Relaxed surfaces of La3TaO7 (Cmcm)

Miller indices refer to the conventional cell with roughly a = 11.2 Å, b = 7.6 Å, c = 7.8 Å. A slab's termination, or an adsorbate's site, needn't be the most stable one. Unless it was free, the lattice is the bulk crystal's, which may come from another functional.

A (101) slab (24 La, 56 O and 8 Ta atoms), relaxed in r2SCAN with the first 36 atoms held:
88
Lattice="7.5796 0 0 0 13.6345 0 0 0 27.824" pbc="T T F"
La 1.53 1.079 11.871
La 2.26 7.896 11.871
Ta 0 4.276 12.019
La 3.79 4.276 12.019
La 0 11.093 12.019
Ta 3.79 11.093 12.019
La 5.319 0.655 12.166
La 6.05 7.472 12.166
O 6.177 2.986 12.601
O 5.192 9.804 12.601
O 3.976 6.581 12.785
O 7.393 13.399 12.785
O 1.402 3.279 13.023
O 2.387 10.097 13.023
O 7.106 5.385 13.616
O 4.264 12.202 13.616
O 2.387 0.673 14.208
O 1.402 7.49 14.208
O 3.976 4.188 14.447
O 7.393 11.006 14.447
O 5.192 0.966 14.63
O 6.177 7.783 14.63
La 6.05 3.297 15.066
La 5.319 10.115 15.066
Ta 0 6.494 15.213
La 3.79 6.494 15.213
La 0 13.311 15.213
Ta 3.79 13.311 15.213
La 2.26 2.874 15.36
La 1.53 9.691 15.36
O 1.402 5.205 15.796
O 2.387 12.022 15.796
O 0.186 1.983 15.979
O 3.603 8.8 15.979
O 6.177 5.498 16.217
O 5.192 12.315 16.217
O 1.547 2.94 8.031
O 6.17 3.152 7.953
O 2.243 9.757 8.031
O 5.199 9.969 7.953
O 7.528 6.643 8.231
O 3.841 13.46 8.231
O 0.493 0.31 8.363
O 3.297 7.127 8.363
La 3.963 2.121 8.778
Ta 7.525 2.132 8.757
La 5.444 5.762 8.765
Ta 3.844 8.949 8.757
La 7.407 8.938 8.778
La 5.926 12.579 8.765
La 1.662 5.238 8.858
La 2.128 12.055 8.858
O 3.735 4.386 9.488
O 0.054 11.204 9.488
O 6.026 1.132 9.748
O 5.343 7.949 9.748
O 0.426 2.955 10.424
O 3.364 9.772 10.424
O 6.197 5.262 10.934
O 5.173 12.079 10.934
O 3.526 1.928 11.042
O 0.264 8.746 11.042
O 1.446 5.497 11.21
O 2.344 12.315 11.21
O 3.326 0.764 16.685
O 0.464 7.581 16.685
O 4.886 3.035 17.07
O 6.483 9.852 17.07
O 3.579 6.329 17.527
O 0.211 13.147 17.527
O 2.174 3.132 17.662
O 1.615 9.95 17.662
La 1.493 5.476 18.209
La 2.297 12.294 18.209
La 0.237 1.879 18.401
La 3.553 8.696 18.401
Ta 3.847 2.004 18.478
La 5.367 5.089 18.529
Ta 7.522 8.821 18.478
La 6.002 11.907 18.529
O 5.294 0.808 18.842
O 6.075 7.625 18.842
O 7.38 4.113 18.915
O 3.99 10.93 18.915
O 2.341 0.919 19.177
O 1.449 7.736 19.177
O 4.101 3.438 19.634
O 7.268 10.255 19.634
